Relaxed surfaces of SiO2 (Pn-3m)

Miller indices refer to the conventional cell with roughly a = 3.8 Å. A slab's termination, or an adsorbate's site, needn't be the most stable one. Unless it was free, the lattice is the bulk crystal's, which may come from another functional.

A (310) slab (72 O and 36 Si atoms), relaxed in r2SCAN:
108
Lattice="7.5483 0 0 0 11.9349 0 0 0 24.4614" pbc="T T F"
O 4.611 1.178 5.964
O 2.938 7.146 5.964
Si 3.917 1.703 7.197
Si 3.631 7.67 7.197
O 2.633 2.67 7.382
O 0.602 3.923 7.44
O 4.916 8.637 7.382
O 6.947 9.89 7.44
O 3.7 4.806 7.478
O 3.848 10.773 7.478
Si 2.187 4.204 7.81
Si 5.361 10.172 7.81
O 5.653 3.134 7.918
O 1.895 9.102 7.918
Si 7.237 2.943 8.353
Si 0.311 8.911 8.353
O 0.113 1.378 8.54
O 7.435 7.345 8.54
Si 4.742 4.313 8.617
Si 2.806 10.281 8.617
O 3.979 1.135 8.694
O 3.569 7.102 8.694
O 1.891 5.224 9.11
O 5.719 5.485 9.095
O 5.658 11.192 9.11
O 1.829 11.453 9.095
Si 0.942 0.68 9.777
O 3.835 3.596 9.811
Si 6.606 6.647 9.777
O 3.714 9.564 9.811
Si 4.826 0.461 9.852
O 7.308 3.509 9.874
Si 2.722 6.428 9.852
O 0.24 9.477 9.874
O 1.915 1.864 10.362
O 5.633 7.832 10.362
O 5.68 1.671 10.506
O 1.869 7.638 10.506
O 0.041 0.009 10.998
Si 2.852 3.022 11.005
O 3.762 5.914 11.007
O 7.508 5.977 10.998
Si 4.697 8.99 11.005
O 3.786 11.882 11.007
Si 6.499 2.923 11.129
Si 1.05 8.891 11.129
O 1.86 4.205 11.589
O 5.688 10.173 11.589
O 5.609 4.154 11.697
O 1.939 10.122 11.697
O 0 2.387 12.231
O 3.774 2.387 12.231
Si 0.881 5.371 12.231
Si 4.677 5.371 12.231
O 0 8.354 12.231
O 3.774 8.354 12.231
Si 2.871 11.338 12.231
Si 6.668 11.338 12.231
O 1.939 0.62 12.765
O 5.609 6.587 12.765
O 5.688 0.569 12.872
O 1.86 6.536 12.872
Si 1.05 1.851 13.332
Si 6.499 7.818 13.332
Si 4.697 1.752 13.457
O 3.762 4.827 13.455
O 7.508 4.765 13.464
Si 2.852 7.719 13.457
O 0.041 10.732 13.464
O 3.786 10.795 13.455
O 1.869 3.103 13.956
O 5.68 9.071 13.956
O 5.633 2.91 14.1
O 1.915 8.877 14.1
O 0.24 1.265 14.588
Si 2.722 4.313 14.61
O 7.308 7.232 14.588
Si 4.826 10.281 14.61
O 3.714 1.178 14.651
Si 6.606 4.094 14.685
O 3.835 7.145 14.651
Si 0.942 10.062 14.685
O 5.719 5.256 15.366
O 1.891 5.517 15.351
O 1.829 11.224 15.366
O 5.658 11.485 15.351
Si 2.806 0.461 15.844
O 3.569 3.639 15.767
Si 4.742 6.428 15.844
O 3.979 9.607 15.767
O 7.435 3.396 15.922
O 0.113 9.364 15.922
Si 0.311 1.831 16.109
Si 7.237 7.798 16.109
O 1.895 1.64 16.543
O 5.653 7.607 16.543
Si 5.361 0.57 16.652
Si 2.187 6.537 16.652
O 6.947 0.851 17.022
O 3.7 5.936 16.984
O 0.602 6.819 17.022
O 3.848 11.903 16.984
O 4.916 2.104 17.08
O 2.633 8.072 17.08
Si 3.631 3.071 17.264
Si 3.917 9.039 17.264
O 2.938 3.596 18.498
O 4.611 9.563 18.498

A (310) slab (36 O and 18 Si atoms), relaxed in r2SCAN with the first 24 atoms held:
54
Lattice="3.7742 0 0 0 11.9349 0 0 0 23.8647" pbc="T T F"
O 1.887 5.371 9.844
O 1.887 11.338 9.844
Si 0.944 0.597 10.44
O 0 3.58 10.44
Si 2.831 6.564 10.44
O 0 9.548 10.44
O 1.887 1.79 11.037
O 1.887 7.758 11.037
O 0 0 11.634
Si 2.831 2.984 11.634
O 0 5.967 11.634
Si 0.944 8.951 11.634
O 1.887 4.177 12.231
O 1.887 10.145 12.231
O 0 2.387 12.827
Si 0.944 5.371 12.827
O 0 8.354 12.827
Si 2.831 11.338 12.827
O 1.887 0.597 13.424
O 1.887 6.564 13.424
Si 0.944 1.79 14.021
O 0 4.774 14.021
Si 2.831 7.758 14.021
O 0 10.741 14.021
O 3.647 1.6 6.756
O 0.127 7.568 6.756
Si 0.446 0.014 6.959
Si 3.328 5.982 6.959
O 1.817 0.453 7.659
O 1.958 6.421 7.659
O 0.086 4.761 7.945
O 3.688 10.729 7.945
Si 2.716 1.732 8.098
Si 1.058 7.7 8.098
O 1.866 3.025 8.511
O 1.908 8.993 8.511
Si 0.95 4.194 9.23
Si 2.824 10.162 9.23
O 3.735 1.214 9.283
O 0.039 7.181 9.283
O 1.888 2.946 14.628
O 1.886 8.913 14.628
O 0.09 1.145 15.226
O 3.684 7.112 15.226
Si 2.793 4.162 15.276
Si 0.981 10.13 15.276
O 1.818 5.376 15.851
O 1.956 11.344 15.851
Si 2.776 0.696 16.312
Si 0.998 6.663 16.312
O 3.702 3.644 16.462
O 0.072 9.611 16.462
O 2.457 1.567 17.533
O 1.317 7.534 17.533

A (311) slab (36 O and 18 Si atoms), relaxed in r2SCAN with the first 24 atoms held:
54
Lattice="5.3375 0 0 2.6687 8.8512 0 0 0 23.9616" pbc="T T F"
Si 2.669 0 9.989
O 2.669 1.609 10.274
O 5.337 1.609 10.274
O 4.003 6.035 10.274
O 6.672 6.035 10.274
Si 2.669 3.219 10.558
Si 2.669 6.437 11.127
O 1.334 3.621 11.412
O 4.003 3.621 11.412
O 2.669 8.047 11.412
O 5.337 8.047 11.412
Si 5.337 0.805 11.696
Si 5.337 4.023 12.265
O 1.334 1.207 12.55
O 4.003 1.207 12.55
O 2.669 5.633 12.55
O 5.337 5.633 12.55
Si 5.337 7.242 12.834
Si 2.669 1.609 13.403
O 2.669 3.219 13.688
O 5.337 3.219 13.688
O 4.003 7.644 13.688
O 6.672 7.644 13.688
Si 2.669 4.828 13.972
O 2.293 4.275 6.703
O 5.259 0.263 6.882
Si 1.874 5.565 7.552
O 3.968 2.299 7.82
Si 2.576 3.045 7.775
O 2.925 6.663 7.799
O 1.267 2.175 7.922
O 5.707 5.941 7.916
Si 2.696 8.306 8.166
Si 5.269 2.376 8.809
O 2.583 4.02 9.128
O 6.661 8.433 9.143
O 4.041 8.466 9.132
O 5.249 3.951 9.236
Si 5.325 5.531 9.487
Si 2.678 8.224 14.507
O 2.527 0.695 14.748
O 5.141 0.931 14.663
O 3.989 5.292 14.927
O 6.743 5.268 14.922
Si 5.217 2.457 15.185
Si 5.376 5.876 15.434
O 3.882 2.746 15.995
O 1.208 2.769 15.984
O 3.264 7.975 16.013
Si 4.762 8.715 16.123
O 5.605 7.24 16.193
Si 2.537 2.587 17.031
O 2.425 0.89 17.277
O 2.548 3.596 18.166

A (221) slab (36 O and 18 Si atoms), relaxed in r2SCAN:
54
Lattice="5.3375 0 0 2.6687 8.0062 0 0 0 25.0425" pbc="T T F"
O 4.119 3.114 6.635
O 2.868 0.722 7.359
Si 4.956 4.054 7.713
Si 3.552 2.068 7.781
O 6.481 4.492 7.816
O 6.801 6.854 7.824
O 3.793 5.204 7.933
Si 2.27 5.629 8.444
O 5.107 2.459 8.596
Si 5.625 7.641 8.774
O 2.641 2.792 8.908
O 1.413 0.326 9.274
O 4.065 0.547 9.587
Si 5.511 1.232 9.741
O 5.396 6.221 9.847
O 2.646 6.104 9.995
Si 2.721 3.161 10.479
O 1.351 4.027 10.63
O 4.094 4.025 10.627
Si 5.388 4.988 10.915
O 5.477 1.825 11.259
O 2.734 1.798 11.358
Si 2.722 6.631 11.527
O 4.066 7.529 11.84
O 6.739 7.516 11.89
Si 2.742 0.4 12.201
O 2.743 5.337 12.521
O 5.394 5.337 12.521
Si 5.411 2.268 12.842
O 4.066 3.146 13.202
O 1.401 3.159 13.152
Si 2.722 4.044 13.516
O 5.402 0.871 13.684
O 2.808 0.844 13.783
Si 5.388 5.687 14.127
O 4.094 6.65 14.415
O 6.688 6.648 14.413
Si 2.721 7.514 14.563
O 2.646 4.571 15.047
O 5.396 4.454 15.195
Si 2.842 1.436 15.302
O 1.396 2.122 15.456
O 4.082 2.343 15.768
O 2.641 7.883 16.134
Si 5.625 3.033 16.268
O 2.439 0.21 16.446
Si 2.27 5.046 16.598
O 3.793 5.471 17.11
O 1.463 3.821 17.219
O 6.481 6.183 17.226
Si 0.884 0.601 17.262
Si 4.956 6.621 17.33
O 5.537 1.947 17.683
O 4.119 7.561 18.407

A (211) slab (56 O and 28 Si atoms), relaxed in r2SCAN:
84
Lattice="5.3375 0 0 0 13.0741 0 0 0 24.5056" pbc="T T F"
O 2.903 5.86 6.855
O 2.434 12.397 6.855
O 2.903 2.405 7.258
O 2.435 8.942 7.258
Si 2.854 4.189 7.584
Si 2.483 10.726 7.584
Si 2.211 0.82 7.658
O 0.654 1.402 7.688
Si 3.127 7.357 7.658
O 4.683 7.939 7.688
O 1.437 4.313 8.318
O 4.276 4.293 8.31
O 1.062 10.831 8.31
O 3.901 10.85 8.318
O 2.526 0.138 9.185
Si 0.09 1.481 9.23
Si 0.175 4.839 9.18
O 2.812 6.675 9.185
Si 5.247 8.018 9.23
Si 5.163 11.376 9.18
O 0.199 6.424 9.333
O 5.138 12.961 9.333
O 4.067 2.178 9.852
O 1.271 8.715 9.852
O 1.369 2.207 9.988
O 3.968 8.744 9.988
O 2.777 4.384 10.625
O 2.56 10.922 10.625
Si 2.745 2.733 10.693
O 0.107 4.309 10.712
Si 2.772 6.035 10.697
Si 2.592 9.27 10.693
O 5.231 10.846 10.712
Si 2.565 12.572 10.697
O 3.883 0.015 11.524
O 4.1 6.531 11.509
O 1.455 6.552 11.524
O 1.238 13.068 11.509
Si 0.096 3.806 12.247
Si 5.242 10.343 12.247
Si 5.242 0.552 12.259
O 0 2.179 12.253
O 2.669 2.179 12.253
Si 0.096 7.089 12.259
O 0 8.716 12.253
O 2.669 8.716 12.253
O 1.455 4.343 12.982
O 4.1 4.364 12.997
O 1.238 10.901 12.997
O 3.883 10.88 12.982
O 5.231 0.049 13.794
Si 2.592 1.625 13.812
Si 2.772 4.86 13.809
O 0.107 6.586 13.794
Si 2.745 8.162 13.812
Si 2.565 11.397 13.809
O 2.777 6.511 13.88
O 2.56 13.048 13.88
O 3.968 2.151 14.518
O 1.369 8.688 14.518
O 1.271 2.18 14.654
O 4.067 8.717 14.654
O 0.199 4.471 15.173
O 5.138 11.008 15.173
Si 5.247 2.877 15.276
O 2.812 4.22 15.32
Si 0.175 6.056 15.326
Si 0.09 9.414 15.276
O 2.526 10.757 15.32
Si 5.163 12.593 15.326
O 3.901 0.045 16.188
O 1.062 0.065 16.195
O 1.437 6.582 16.188
O 4.276 6.602 16.195
O 4.683 2.957 16.818
Si 3.127 3.538 16.848
O 0.654 9.494 16.818
Si 2.211 10.075 16.848
Si 2.483 0.169 16.922
Si 2.854 6.706 16.922
O 2.435 1.953 17.248
O 2.903 8.49 17.248
O 2.903 5.035 17.651
O 2.434 11.572 17.651
